Relaxed crystal structures

Cs2TeBr6 (P-3m1), relaxed in r2SCAN+rVV10:
{"group": "P-3m1", "cell": {"a": 7.649, "c": 6.34}, "sites": [["Cs", "2d", "1/3", "2/3", 0.2496], ["Te", "1a", 0, 0, 0], ["Br", "6i", 0.1697, 0.8303, 0.7601]]}

Rb2HfI6 (P-3m1), relaxed in r2SCAN+rVV10:
{"group": "P-3m1", "cell": {"a": 8.038, "c": 6.691}, "sites": [["Rb", "2d", "1/3", "2/3", 0.2247], ["Hf", "1a", 0, 0, 0], ["I", "6i", 0.167, 0.833, 0.7569]]}

Cs2SnBr6 (P-3m1), relaxed in r2SCAN+rVV10:
{"group": "P-3m1", "cell": {"a": 7.556, "c": 6.334}, "sites": [["Cs", "2d", "1/3", "2/3", 0.2537], ["Sn", "1a", 0, 0, 0], ["Br", "6i", 0.1655, 0.8345, 0.7664]]}

Rb2SnBr6 (P-3m1), relaxed in r2SCAN+rVV10:
{"group": "P-3m1", "cell": {"a": 7.429, "c": 6.248}, "sites": [["Rb", "2d", "1/3", "2/3", 0.2361], ["Sn", "1a", 0, 0, 0], ["Br", "6i", 0.168, 0.832, 0.7639]]}

In2HfCl6 (P-3m1), relaxed in r2SCAN+rVV10:
{"group": "P-3m1", "cell": {"a": 6.993, "c": 5.722}, "sites": [["In", "2d", "1/3", "2/3", 0.2048], ["Hf", "1a", 0, 0, 0], ["Cl", "6i", 0.1672, 0.8328, 0.7599]]}

In2HfF6 (P-3m1), relaxed in r2SCAN+rVV10:
{"group": "P-3m1", "cell": {"a": 6.083, "c": 4.86}, "sites": [["In", "2d", "1/3", "2/3", 0.4253], ["Hf", "1a", 0, 0, 0], ["F", "6i", 0.1567, 0.8433, 0.766]]}

Cs2PoBr6 (P-3m1), relaxed in r2SCAN+rVV10:
{"group": "P-3m1", "cell": {"a": 7.726, "c": 6.345}, "sites": [["Cs", "2d", "1/3", "2/3", 0.2488], ["Po", "1a", 0, 0, 0], ["Br", "6i", 0.1717, 0.8283, 0.7569]]}

Cs2HfI6 (P-3m1), relaxed in r2SCAN:
{"group": "P-3m1", "cell": {"a": 8.263, "c": 6.95}, "sites": [["Cs", "2d", "1/3", "2/3", 0.2356], ["Hf", "1a", 0, 0, 0], ["I", "6i", 0.1632, 0.8368, 0.7646]]}

Cs2TeBr6 (P-3m1), relaxed in r2SCAN:
{"group": "P-3m1", "cell": {"a": 7.761, "c": 6.524}, "sites": [["Cs", "2d", "1/3", "2/3", 0.2458], ["Te", "1a", 0, 0, 0], ["Br", "6i", 0.1677, 0.8323, 0.7657]]}
